Relaxed point defects in Y2Zr2O7 (Fd-3m)

Each is one defect in a periodic cell, named by the atoms that it adds and removes. Nearby atoms may have rearranged, and its site needn't be the most stable one. Unless it was free, the lattice is the bulk crystal's, which may come from another functional.

One O vacancy (O55Y16Zr16, charge +2), loosely relaxed in r2SCAN:
87
Lattice="0 10.4928 0 -10.4928 0 0 0 0 10.4928" pbc="T T T"
Y -10.46 0.012 0.013
Zr -2.602 2.61 0.01
Zr -7.847 7.926 0.047
Y -2.55 7.864 0.046
O -1.326 3.965 0.927
O -6.606 9.397 1.007
O -9.095 1.313 1.311
O -1.595 1.311 1.311
O -3.955 3.519 1.313
O -9.196 4.317 1.252
O -6.878 6.55 1.305
O -3.918 6.555 1.309
O -0.974 6.558 1.313
O -3.935 9.59 1.296
O -9.184 8.788 1.377
O -6.622 3.697 1.613
O -1.312 9.153 1.691
Zr -2.595 0.007 2.613
Y -10.46 2.614 2.615
Zr -7.847 5.183 2.573
Y -2.55 5.256 2.584
Zr -0.007 7.818 2.647
Y -5.226 7.816 2.693
Y -8.028 10.371 2.739
Zr -5.148 2.762 2.761
O -3.953 1.312 3.502
O -9.162 6.503 3.533
O -6.612 1.613 3.717
O -8.797 3.871 3.873
O -1.289 3.911 3.907
O -6.527 6.083 3.886
O -1.321 6.866 3.937
O -3.537 9.19 3.92
O -1.323 0.93 3.965
O -4.233 3.972 3.976
O -9.574 9.118 4
O -6.579 9.112 3.995
O -9.192 1.249 4.322
O -3.973 6.601 4.319
Zr -7.846 2.574 5.189
Y -0.002 5.224 5.222
Zr -2.617 7.867 5.247
Y -2.546 2.592 5.255
Zr -5.256 5.285 5.286
Y -7.919 7.858 5.283
Y -5.221 10.418 5.28
Zr -0.014 10.472 5.295
O -6.532 3.892 6.092
O -1.325 9.181 6.25
O -3.917 1.311 6.545
O -9.164 3.536 6.506
O -3.981 8.794 6.507
O -6.878 1.309 6.562
O -0.975 1.313 6.56
O -3.972 4.313 6.601
O -9.233 6.56 6.562
O -6.292 6.555 6.551
O -1.703 6.558 6.559
O -9.167 9.584 6.612
O -1.321 3.937 6.862
O -6.547 9.211 7.01
Zr -0.01 2.647 7.821
Y -5.221 2.694 7.818
Zr -5.263 7.824 7.821
Zr -7.847 0.045 7.932
Y -2.554 0.041 7.859
Zr -2.616 5.248 7.867
Y -7.916 5.271 7.856
Y -0.016 7.891 7.893
O -9.19 1.373 8.79
O -3.982 6.506 8.79
O -9.575 3.999 9.118
O -6.572 3.995 9.114
O -4.248 9.135 9.134
O -1.317 1.696 9.154
O -3.537 3.921 9.191
O -1.326 6.252 9.181
O -6.546 7.016 9.208
O -8.802 9.241 9.244
O -1.296 9.211 9.21
O -6.616 1.001 9.415
O -3.943 1.299 9.585
O -9.169 6.61 9.581
Y -8.024 2.742 10.37
Y -5.215 5.283 10.416
Zr -5.141 10.353 10.355
Zr -0.014 5.293 10.472

One O vacancy (O55Y16Zr16, charge +1, atomic moments summing to 0.5 μB), loosely relaxed in r2SCAN:
87
Lattice="0 10.4928 0 -10.4928 0 0 0 0 10.4928" pbc="T T T"
Y -10.464 0.014 0.015
Zr -2.674 2.587 0.033
Zr -7.842 7.927 0.041
Y -2.582 7.885 0.062
O -1.321 3.936 0.904
O -6.606 9.408 1.008
O -9.102 1.309 1.31
O -1.615 1.309 1.309
O -3.926 3.682 1.314
O -9.191 4.312 1.255
O -6.875 6.551 1.303
O -3.918 6.556 1.309
O -0.979 6.557 1.312
O -3.92 9.434 1.303
O -9.186 8.792 1.368
O -6.614 3.69 1.615
O -1.315 9.178 1.717
Zr -2.672 0.033 2.586
Y -10.464 2.608 2.608
Zr -7.841 5.184 2.577
Y -2.582 5.231 2.569
Zr -0.017 7.83 2.646
Zr -5.135 2.654 2.653
Y -5.208 7.826 2.68
Y -8.02 10.371 2.74
O -9.171 6.493 3.509
O -3.92 1.317 3.68
O -6.604 1.61 3.705
O -1.315 0.904 3.934
O -8.795 3.872 3.875
O -4.264 3.926 3.925
O -1.292 3.905 3.902
O -6.543 6.1 3.901
O -3.566 9.189 3.924
O -1.308 6.886 3.954
O -9.551 9.116 4
O -6.569 9.119 3.992
O -9.186 1.254 4.318
O -3.96 6.582 4.304
Zr -7.838 2.577 5.187
Y -2.581 2.573 5.23
Y -0.004 5.221 5.215
Zr -2.622 7.872 5.243
Zr -5.246 5.257 5.255
Y -7.887 7.869 5.297
Y -5.199 10.436 5.271
Zr -0.021 10.473 5.281
O -6.547 3.909 6.108
O -1.312 9.167 6.23
O -9.168 3.512 6.498
O -3.967 8.811 6.528
O -6.873 1.309 6.562
O -3.917 1.312 6.554
O -0.979 1.312 6.557
O -3.959 4.3 6.58
O -9.222 6.557 6.559
O -6.231 6.557 6.552
O -1.719 6.562 6.562
O -9.17 9.596 6.614
O -1.307 3.954 6.881
O -6.563 9.194 6.996
Zr -0.02 2.646 7.831
Y -5.204 2.683 7.827
Zr -7.842 0.042 7.931
Y -2.584 0.057 7.884
Zr -2.622 5.243 7.869
Y -7.886 5.279 7.856
Zr -5.247 7.856 7.854
Y -0.026 7.886 7.889
O -9.19 1.366 8.794
O -3.969 6.526 8.805
O -9.553 3.999 9.116
O -6.568 3.989 9.121
O -1.318 1.718 9.178
O -3.564 3.925 9.187
O -1.313 6.23 9.165
O -6.561 7.001 9.192
O -8.799 9.239 9.241
O -4.276 9.185 9.187
O -1.297 9.211 9.212
O -6.615 0.999 9.421
O -3.925 1.303 9.434
O -9.173 6.614 9.599
Y -8.019 2.741 10.373
Y -5.201 5.277 10.43
Zr -0.022 5.28 10.474
Zr -5.135 10.46 10.462

One Y vacancy (O56Y15Zr16, charge -3), loosely relaxed in r2SCAN:
87
Lattice="0 10.4928 0 -10.4928 0 0 0 0 10.4928" pbc="T T T"
Zr -2.675 2.68 0
Zr -7.813 7.816 0.001
Y -2.537 7.963 0.105
O -1.281 3.916 0.963
O -6.579 9.215 0.972
O -6.042 1.334 1.298
O -3.961 3.708 1.314
O -9.182 4.464 1.329
O -6.785 6.533 1.319
O -3.903 6.592 1.291
O -0.969 6.586 1.278
O -3.905 9.533 1.276
O -9.046 1.445 1.441
O -2.024 1.43 1.426
O -9.062 8.465 1.43
O -6.577 3.92 1.747
O -1.423 9.068 2.039
Y -0.088 2.551 2.534
Y -7.965 10.386 2.538
Zr -5.242 2.633 2.629
Zr -7.857 5.254 2.634
Y -2.629 5.251 2.629
Y -5.244 7.864 2.63
Zr -2.672 0.005 2.676
Zr 0.001 7.812 2.678
O -3.962 1.319 3.704
O -9.171 6.533 3.71
O -1.281 0.981 3.914
O -6.577 1.745 3.907
O -8.749 3.914 3.914
O -4.266 3.948 3.942
O -1.295 3.907 3.901
O -6.543 6.232 3.947
O -9.525 9.212 3.912
O -6.593 9.194 3.899
O -1.318 6.785 3.96
O -3.703 9.174 3.955
O -3.946 6.542 4.261
O -9.172 1.317 4.451
Zr -0.001 0.001 5.244
Zr -7.855 2.629 5.248
Y -2.628 2.633 5.238
Zr -5.244 5.247 5.243
Y -10.491 5.252 5.246
Y -7.861 7.858 5.247
Zr -2.634 7.86 5.235
Y -5.243 10.48 5.244
O -1.335 9.189 6.034
O -6.536 3.94 6.221
O -6.779 1.315 6.523
O -9.166 3.708 6.529
O -3.941 4.271 6.538
O -6.238 6.536 6.545
O -3.893 1.292 6.584
O -0.957 1.289 6.581
O -9.193 6.589 6.594
O -1.731 6.584 6.577
O -3.936 8.725 6.559
O -9.222 9.522 6.585
O -1.313 3.965 6.786
O -6.54 9.169 6.781
Zr -7.818 0 7.807
Zr -10.483 2.686 7.817
Y -5.24 2.626 7.852
Y -7.858 5.243 7.861
Zr -2.631 5.245 7.854
Zr -5.258 7.855 7.855
Y -2.507 0.139 7.963
Y -10.4 7.95 7.954
O -9.056 1.434 8.458
O -3.924 6.569 8.739
O -1.446 9.055 9.048
O -1.422 2.024 9.062
O -8.452 9.07 9.067
O -6.574 0.967 9.201
O -9.521 3.917 9.215
O -6.582 3.896 9.192
O -3.697 3.96 9.166
O -1.321 6.049 9.173
O -6.536 6.781 9.173
O -4.461 9.162 9.175
O -3.903 1.277 9.524
O -9.215 6.59 9.524
Y -7.943 2.524 10.388
Zr -5.243 -0.001 10.488
Y -5.244 5.247 10.485
Zr -10.491 5.251 10.491

One Zr vacancy (O56Y16Zr15, charge -4), loosely relaxed in r2SCAN:
87
Lattice="0 10.4928 0 -10.4928 0 0 0 0 10.4928" pbc="T T T"
Y -0.001 0 0.002
Y -7.833 2.657 0.042
Zr 0 5.245 0
Zr -7.867 7.864 0
O -1.285 3.906 0.933
O -6.584 9.206 0.936
O -3.94 6.555 1.235
O -9.175 1.319 1.317
O -6.138 1.334 1.334
O -1.687 1.306 1.306
O -3.959 3.575 1.264
O -9.158 4.347 1.34
O -6.923 6.529 1.265
O -0.935 6.584 1.286
O -9.183 8.813 1.31
O -3.906 9.552 1.284
O -6.54 3.951 1.744
O -1.305 9.186 1.683
Zr 0.001 7.865 2.627
Zr -2.628 10.491 2.626
Y -7.836 0.046 2.658
Y -10.44 2.66 2.663
Zr -5.18 2.717 2.714
Y -2.713 5.245 2.702
Zr -7.774 5.31 2.719
Y -5.246 7.78 2.708
O -3.956 1.27 3.578
O -9.227 6.53 3.574
O -1.283 0.935 3.906
O -4.03 3.872 3.866
O -1.244 3.937 3.936
O -6.621 6.463 3.871
O -9.551 9.205 3.909
O -6.557 9.25 3.937
O -6.536 1.742 3.951
O -8.752 3.953 3.957
O -3.869 6.621 4.021
O -1.262 6.923 3.964
O -3.577 9.229 3.961
O -9.155 1.336 4.346
Y -2.716 2.701 5.233
Y -0.003 5.246 5.247
Y -7.787 7.777 5.243
Zr -2.721 7.773 5.176
Zr 0.001 10.491 5.246
Zr -7.77 2.716 5.311
Y -5.249 10.486 5.251
O -1.343 9.158 6.147
O -6.926 1.257 6.525
O -9.22 3.573 6.534
O -6.615 3.863 6.467
O -1.75 6.538 6.537
O -3.961 8.746 6.534
O -3.937 1.235 6.553
O -0.931 1.286 6.584
O -3.863 4.02 6.616
O -9.255 6.551 6.556
O -6.47 6.616 6.622
O -9.211 9.55 6.589
O -1.254 3.969 6.928
O -6.532 9.224 6.924
Y -5.234 2.707 7.786
Y -7.787 5.233 7.78
Zr -2.718 5.175 7.772
Zr -5.316 7.766 7.772
Y -0.045 7.834 7.836
Y -2.662 10.436 7.83
Zr -10.491 2.627 7.866
Zr -7.867 10.49 7.865
O -3.958 6.531 8.749
O -9.181 1.309 8.818
O -6.583 0.935 9.205
O -1.303 1.684 9.186
O -9.547 3.908 9.208
O -3.58 3.956 9.222
O -1.341 6.144 9.156
O -6.531 6.921 9.23
O -4.34 9.149 9.153
O -8.814 9.186 9.188
O -1.317 9.174 9.177
O -6.553 3.934 9.25
O -3.904 1.28 9.553
O -9.212 6.588 9.554
Y -2.661 7.829 10.442
Zr -2.628 2.625 10.491
Y -5.249 5.246 10.49
Zr -5.243 10.488 10.489

One Zr vacancy (O56Y16Zr15, charge -3, atomic moments summing to 0.9 μB), loosely relaxed in r2SCAN:
87
Lattice="0 10.4928 0 -10.4928 0 0 0 0 10.4928" pbc="T T T"
Y 0 0.003 0.002
Y -7.844 2.647 0.032
Zr 0 5.244 -0.001
Zr -7.871 7.868 0
O -1.284 3.906 0.933
O -6.585 9.208 0.935
O -3.935 6.554 1.236
O -9.173 1.317 1.319
O -6.134 1.338 1.337
O -1.689 1.304 1.304
O -3.951 3.577 1.275
O -9.154 4.352 1.343
O -6.921 6.538 1.275
O -0.935 6.585 1.283
O -9.184 8.812 1.309
O -3.906 9.552 1.281
O -6.534 3.957 1.746
O -1.303 9.187 1.681
Zr -10.491 7.869 2.622
Zr -2.622 10.49 2.62
Y -7.842 0.035 2.652
Y -10.447 2.653 2.653
Zr -5.19 2.704 2.703
Y -2.69 5.239 2.684
Zr -7.785 5.301 2.708
Y -5.25 7.797 2.684
O -3.948 1.277 3.578
O -9.217 6.539 3.576
O -1.282 0.933 3.906
O -4.026 3.882 3.876
O -1.238 3.932 3.934
O -6.61 6.465 3.879
O -9.553 9.207 3.91
O -6.559 9.249 3.935
O -3.579 9.213 3.95
O -6.533 1.745 3.956
O -8.75 3.957 3.96
O -3.88 6.609 4.019
O -1.276 6.92 3.953
O -9.152 1.34 4.348
Y -2.695 2.684 5.235
Y -0.004 5.247 5.247
Y -7.804 7.794 5.245
Zr -2.706 7.786 5.19
Y -5.251 10.487 5.248
Zr 0.001 10.491 5.246
Zr -7.783 2.704 5.3
O -1.346 9.156 6.142
O -6.923 1.271 6.536
O -9.209 3.577 6.543
O -6.605 3.876 6.467
O -1.752 6.533 6.533
O -3.964 8.745 6.53
O -3.934 1.232 6.558
O -0.932 1.285 6.583
O -3.875 4.019 6.606
O -9.258 6.555 6.561
O -6.471 6.608 6.613
O -9.212 9.552 6.588
O -1.266 3.958 6.924
O -6.54 9.216 6.921
Y -5.236 2.693 7.806
Y -7.8 5.238 7.801
Zr -2.708 5.187 7.783
Zr -5.307 7.777 7.783
Y -0.037 7.845 7.846
Y -2.65 10.442 7.841
Zr -10.491 2.622 7.871
Zr -7.872 10.491 7.871
O -3.962 6.528 8.747
O -9.183 1.307 8.816
O -4.346 9.147 9.15
O -6.583 0.934 9.207
O -1.303 1.685 9.187
O -9.549 3.908 9.21
O -3.582 3.946 9.212
O -1.344 6.139 9.154
O -6.541 6.918 9.219
O -8.814 9.187 9.189
O -1.317 9.173 9.182
O -6.558 3.932 9.257
O -3.905 1.278 9.552
O -9.215 6.589 9.554
Zr -2.623 2.621 10.49
Y -5.248 5.248 10.489
Y -2.657 7.836 10.45
Zr -5.244 10.488 10.489

One interstitial Y atom (O56Y17Zr16, charge +3), loosely relaxed in r2SCAN:
89
Lattice="0 10.4928 0 -10.4928 0 0 0 0 10.4928" pbc="T T T"
Zr -2.673 2.669 0.049
Zr -7.823 7.82 0.049
Y -7.844 2.647 0.138
O -1.382 4.082 0.821
O -6.411 9.11 0.826
O -6.285 1.268 1.243
O -9.222 4.205 1.243
O -3.849 6.642 1.227
O -0.576 6.559 1.309
O -3.929 9.906 1.305
O -9.193 1.299 1.374
O -1.646 1.43 1.364
O -4.067 3.651 1.445
O -6.841 6.424 1.445
O -9.062 8.846 1.365
O -1.302 9.188 1.546
O -6.747 3.744 2.124
Y -2.141 5.435 2.432
Y -5.057 8.347 2.433
Zr -2.491 0.05 2.637
Y -5.194 5.297 2.57
Zr -10.441 8.001 2.64
Zr -5.28 2.309 2.658
Y -0.018 2.533 2.733
Zr -8.182 5.211 2.658
Y -7.957 10.475 2.731
O -3.866 1.265 3.662
O -9.22 6.629 3.663
O -1.38 7.041 3.789
O -3.442 9.104 3.782
O -1.42 3.969 3.9
O -6.522 9.073 3.901
O -1.245 0.977 3.955
O -6.585 1.447 3.963
O -9.049 3.908 3.962
O -9.509 9.247 3.956
O -4.744 3.745 4.124
O -6.746 5.738 4.124
O -4.069 6.424 4.218
O -9.165 1.328 4.373
Y -2.763 2.647 5.224
Zr -7.816 2.679 5.192
Y -7.853 7.738 5.228
Zr -2.672 7.818 5.199
Y -0.018 5.142 5.334
Y -5.357 10.478 5.337
Zr -0.004 10.488 5.307
Zr -5.283 5.212 5.561
O -1.352 9.139 6.109
O -6.585 3.906 6.426
O -1.648 6.503 6.439
O -3.99 8.845 6.435
O -6.996 1.328 6.542
O -9.166 3.499 6.541
O -3.998 1.3 6.571
O -0.989 1.256 6.61
O -3.867 4.207 6.601
O -9.194 6.494 6.574
O -6.288 6.627 6.6
O -9.232 9.497 6.609
O -1.246 3.913 6.885
O -6.579 9.248 6.888
Y -2.59 0.059 7.809
Zr -2.491 5.228 7.818
Y -10.435 7.901 7.812
Zr -5.263 8.002 7.816
Y -5.354 2.534 7.888
Zr -0.005 2.561 7.872
Y -7.958 5.134 7.887
Zr -7.932 10.489 7.873
O -3.931 6.561 8.448
O -9.237 1.256 8.86
O -6.581 0.98 9.115
O -9.512 3.911 9.114
O -1.229 9.265 9.098
O -1.354 1.759 9.219
O -1.302 6.32 9.173
O -8.736 9.14 9.222
O -4.171 9.19 9.169
O -6.522 3.97 9.29
O -3.449 4.082 9.252
O -6.409 7.049 9.253
O -3.99 1.43 9.518
O -9.061 6.503 9.514
Y -5.057 5.438 10.013
Zr -5.263 0.05 10.36
Zr -10.44 5.228 10.361
Y -2.49 8.007 10.355
Y -10.434 0.058 10.46

One interstitial Zr atom (O56Y16Zr17, charge +4), loosely relaxed in r2SCAN:
89
Lattice="0 10.4928 0 -10.4928 0 0 0 0 10.4928" pbc="T T T"
Zr -0.035 5.21 0.035
Zr -5.198 0.045 0.054
O -6.54 9.2 0.871
O -4.056 3.122 1.15
O -1.475 3.774 1.136
O -2.128 1.195 1.154
O -9.27 1.326 1.31
O -6.406 1.298 1.289
O -3.921 6.464 1.309
O -6.902 6.628 1.291
O -9.112 8.842 1.286
O -3.949 9.329 1.292
O -9.238 4.379 1.415
O -0.868 6.504 1.411
O -6.565 4.019 1.574
O -1.224 9.181 1.573
Y -5.331 7.836 2.531
Y -7.894 10.41 2.528
Zr -5.537 2.6 2.571
Zr -2.569 2.682 2.619
Zr -7.834 5.357 2.592
Zr -10.383 7.909 2.589
Zr -2.649 10.199 2.571
Y -10.024 2.776 2.781
Y -2.471 5.716 2.784
O -4.034 1.212 3.047
O -1.458 1.211 3.732
O -4.038 3.79 3.73
O -9.188 6.555 3.663
O -8.505 3.933 3.931
O -1.275 3.97 3.927
O -6.471 6.2 3.879
O -1.322 7.253 3.919
O -6.581 9.156 3.876
O -9.532 9.267 3.879
O -6.524 1.599 4.016
O -3.646 9.222 4.024
O -9.199 1.399 4.35
O -3.85 6.546 4.347
Zr -0.015 0.034 5.203
Zr -5.21 5.234 5.205
Y -7.848 7.911 5.245
Y -5.279 10.46 5.21
Zr -7.805 2.597 5.342
Zr -2.648 7.931 5.343
Y -10.389 5.338 5.359
Y -2.457 2.791 5.67
O -6.416 3.863 6.167
O -1.376 9.314 6.176
O -0.82 1.461 6.443
O -3.779 4.428 6.44
O -3.91 1.334 6.454
O -6.099 6.505 6.516
O -9.227 9.638 6.508
O -6.901 1.283 6.622
O -9.143 3.68 6.558
O -9.125 6.611 6.61
O -1.564 6.591 6.551
O -3.961 8.839 6.623
O -6.612 9.125 6.86
O -1.272 3.97 7.17
Y -5.335 2.517 7.844
Y -2.727 10.402 7.848
Zr -10.371 2.609 7.888
Y -7.839 5.263 7.918
Zr -2.634 5.368 7.884
Y -10.48 7.899 7.907
Zr -5.303 7.867 7.873
Zr -7.868 10.434 7.873
O -9.117 1.296 8.83
O -3.945 6.621 8.829
O -1.247 1.585 9.114
O -6.582 3.876 9.143
O -3.661 3.999 9.11
O -6.6 6.858 9.137
O -8.882 9.134 9.132
O -1.367 9.155 9.146
O -6.544 0.871 9.196
O -4.374 9.193 9.197
O -3.961 1.284 9.325
O -9.549 3.888 9.27
O -1.354 6.193 9.266
O -9.221 6.512 9.629
Zr -2.662 2.585 10.15
Y -7.892 2.533 10.399
Y -2.714 7.846 10.4
Zr -7.866 7.872 10.437
Y -5.264 5.194 10.454
Y -0.05 10.475 10.456

O in place of one Zr atom (O57Y16Zr15, charge +2, atomic moments summing to 1.7 μB), loosely relaxed in r2SCAN:
88
Lattice="0 10.4928 0 -10.4928 0 0 0 0 10.4928" pbc="T T T"
Zr -5.256 0.049 0.017
Y -2.61 7.835 0.012
Y -5.215 5.179 0.08
O -6.577 9.196 0.917
O -1.296 3.905 0.971
O -9.197 1.259 1.291
O -1.691 1.288 1.308
O -9.168 4.26 1.302
O -0.909 6.537 1.281
O -6.912 6.572 1.322
O -9.176 8.762 1.313
O -3.943 9.547 1.293
O -6.171 1.337 1.361
O -3.899 3.565 1.356
O -3.903 6.556 1.36
O -1.311 9.155 1.638
O -6.481 3.989 1.797
Y -5.24 8.01 2.503
Y -0.029 2.542 2.613
Zr -7.93 5.186 2.555
Y -2.489 5.193 2.555
Zr -0.027 7.849 2.621
Y -7.914 10.429 2.57
Zr -2.616 10.464 2.623
Zr -5.229 2.628 2.683
O -3.926 1.261 3.583
O -9.154 6.576 3.572
O -1.278 0.921 3.904
O -1.189 3.907 3.933
O -4 3.957 3.916
O -1.459 6.897 3.872
O -3.532 9.072 3.877
O -9.569 9.195 3.916
O -6.578 9.236 3.908
O -6.472 1.767 4.022
O -8.716 3.978 3.987
O -6.53 6.357 3.998
O -9.129 1.338 4.321
O -4.339 6.667 4.47
O -5.514 5.99 4.983
Zr -10.471 0.048 5.234
Y -7.988 8.014 5.248
Y -5.254 0.013 5.26
Zr -7.81 2.645 5.262
Y -2.631 2.641 5.265
Y -10.427 5.196 5.263
Zr -2.587 7.914 5.315
O -5.997 6.635 6.172
O -1.288 9.159 6.157
O -6.576 3.953 6.489
O -4.014 4.096 6.487
O -1.7 6.523 6.535
O -6.922 1.267 6.562
O -3.929 1.27 6.571
O -0.941 1.289 6.567
O -9.153 3.576 6.578
O -9.137 6.561 6.58
O -3.916 8.874 6.568
O -9.197 9.547 6.55
O -1.332 3.909 6.915
O -6.598 9.093 6.931
Zr -2.721 5.206 7.782
Y -2.62 0.034 7.874
Y -5.233 2.648 7.863
Zr -0.009 2.602 7.867
Y -10.476 7.843 7.88
Zr -5.175 7.919 7.898
Zr -7.868 10.465 7.874
Y -7.934 5.195 7.988
O -9.18 1.296 8.794
O -3.966 6.529 8.806
O -6.638 6.922 8.999
O -1.362 6.076 9.137
O -6.584 0.924 9.208
O -1.302 1.673 9.187
O -9.523 3.908 9.182
O -3.582 3.915 9.18
O -1.333 9.138 9.16
O -8.853 9.16 9.179
O -4.333 9.167 9.194
O -6.562 3.916 9.307
O -3.92 1.291 9.558
O -9.215 6.541 9.578
Y -7.895 2.542 10.443
Zr -0.04 5.213 10.447
Zr -2.614 2.599 10.488
Zr -7.868 7.848 10.457
Y -0.012 10.436 10.484

O in place of one Zr atom (O57Y16Zr15, charge +4), loosely relaxed in r2SCAN:
88
Lattice="0 10.4928 0 -10.4928 0 0 0 0 10.4928" pbc="T T T"
Zr -5.255 10.455 0.044
Y -5.237 5.163 0.051
Zr -0.022 5.221 0.066
Y -2.591 7.91 0.093
O -1.337 3.904 0.956
O -6.605 9.193 0.971
O -9.184 1.264 1.308
O -1.699 1.289 1.301
O -3.914 6.54 1.329
O -6.891 6.55 1.279
O -9.223 8.746 1.299
O -3.95 9.513 1.338
O -6.132 1.327 1.355
O -3.915 3.577 1.404
O -9.214 4.234 1.393
O -0.944 6.527 1.359
O -1.331 9.16 1.648
O -6.517 3.954 1.741
Y -0.112 2.521 2.527
Y -2.488 5.216 2.549
Y -5.268 7.984 2.512
Y -7.839 0.002 2.613
Zr -7.905 5.212 2.556
Zr -2.628 10.462 2.629
Zr -5.264 2.593 2.667
Zr -0.026 7.877 2.653
O -9.187 6.578 3.55
O -3.9 1.309 3.581
O -1.269 0.913 3.908
O -1.188 3.905 3.916
O -1.477 6.907 3.917
O -3.537 9.127 3.941
O -9.523 9.237 3.913
O -6.548 9.229 3.924
O -6.527 1.618 3.968
O -6.567 6.451 3.953
O -8.495 4.135 4.135
O -4.157 3.949 4.208
O -9.15 1.443 4.365
O -4.392 6.724 4.509
O -5.589 6.03 4.951
Zr -10.434 0.05 5.232
Y -2.475 2.469 5.213
Y -10.364 5.22 5.23
Y -7.97 8.036 5.25
Y -5.177 10.469 5.244
Zr -7.764 2.62 5.251
Zr -2.586 7.923 5.35
O -4.387 4.118 5.66
O -5.682 3.618 6.054
O -6.112 6.559 6.182
O -1.272 9.18 6.162
O -3.878 1.314 6.589
O -0.906 1.294 6.562
O -9.047 3.626 6.635
O -9.161 6.599 6.58
O -1.694 6.561 6.605
O -3.907 8.897 6.608
O -9.192 9.554 6.562
O -6.95 1.402 6.683
O -1.435 3.882 6.87
O -6.575 9.167 6.882
Y -10.474 7.932 7.842
Y -2.573 0.036 7.881
Zr -10.485 2.636 7.856
Zr -2.57 5.278 7.936
Zr -5.211 7.913 7.876
Zr -7.877 10.478 7.885
Y -5.269 2.4 8.038
Y -8.058 5.278 8.07
O -4.098 6.394 8.642
O -9.184 1.325 8.805
O -6.716 6.983 8.955
O -3.616 3.825 9.051
O -1.313 1.718 9.171
O -9.59 3.932 9.23
O -6.605 3.908 9.195
O -8.861 9.184 9.184
O -1.33 9.155 9.175
O -6.58 0.882 9.251
O -1.421 6.111 9.267
O -4.352 9.055 9.262
O -3.915 1.213 9.58
O -9.249 6.543 9.602
Y -7.918 2.551 10.455
Zr -2.643 2.593 10.475
Zr -7.894 7.872 10.478
Y -10.475 10.429 10.487

O in place of one Zr atom (O57Y16Zr15, charge +3, atomic moments summing to 0.9 μB), loosely relaxed in r2SCAN:
88
Lattice="0 10.4928 0 -10.4928 0 0 0 0 10.4928" pbc="T T T"
Y -7.897 2.609 0.005
Zr -2.641 2.591 0.024
Zr -7.871 7.867 0.018
Zr -5.208 10.373 0.016
Zr -0.029 5.279 0.08
Y -2.494 7.985 0.175
O -1.298 3.906 0.877
O -3.921 6.522 1.033
O -6.55 9.16 0.955
O -9.137 1.317 1.347
O -6.088 1.263 1.337
O -1.634 1.305 1.316
O -9.154 8.83 1.311
O -9.173 4.333 1.372
O -6.856 6.561 1.371
O -0.948 6.555 1.431
O -3.889 9.503 1.352
O -3.834 3.507 1.534
O -6.523 3.909 1.637
O -1.268 9.194 1.725
Y -2.6 5.25 2.506
Zr -2.609 0.011 2.643
Zr -5.305 2.555 2.63
Y -0.06 2.564 2.584
Zr -7.825 5.202 2.599
Y -5.128 7.84 2.591
Y -7.788 10.429 2.576
Zr -10.419 7.903 2.668
O -9.023 6.618 3.525
O -3.89 1.364 3.575
O -3.679 6.618 3.826
O -1.272 0.948 3.931
O -1.269 3.946 3.895
O -6.5 9.17 3.911
O -9.452 9.273 3.923
O -6.571 1.601 3.963
O -3.522 9.26 4.002
O -8.636 4.048 4.052
O -6.411 6.369 4.123
O -1.052 7.072 4.143
O -9.239 1.418 4.428
O -4.338 3.84 4.385
Y -2.439 2.448 5.206
Zr -7.874 2.576 5.241
Y -10.405 5.314 5.162
Zr -2.698 7.746 5.193
Y -7.982 8.032 5.24
Y -5.16 10.45 5.215
O -5.659 6.334 5.317
Zr -0.029 10.436 5.266
O -4.701 4.284 5.66
O -5.87 3.713 6.114
O -1.351 9.163 6.197
O -6.551 6.444 6.398
O -3.97 8.786 6.531
O -3.893 1.334 6.585
O -0.909 1.274 6.579
O -9.077 3.633 6.636
O -1.727 6.529 6.608
O -9.262 6.62 6.587
O -9.218 9.545 6.59
O -6.961 1.42 6.687
O -1.522 3.83 6.892
O -6.598 9.163 6.872
Zr -5.259 7.881 7.819
Y -0.106 7.928 7.797
Y -2.541 0.021 7.856
Zr -0.007 2.635 7.866
Zr -7.889 10.485 7.889
Y -8.096 5.282 8.026
Zr -2.552 5.262 7.962
Y -5.286 2.375 8.075
O -4.292 6.162 8.136
O -9.183 1.344 8.832
O -6.665 3.875 9.128
O -6.624 6.895 9.128
O -6.547 0.847 9.245
O -1.319 1.724 9.175
O -3.647 3.847 9.151
O -9.662 3.976 9.213
O -4.308 8.947 9.247
O -8.772 9.203 9.22
O -1.288 9.228 9.216
O -1.472 6.233 9.306
O -3.893 1.18 9.572
O -9.251 6.58 9.589
Y -5.321 5.277 10.339
Y -10.421 0.004 10.49
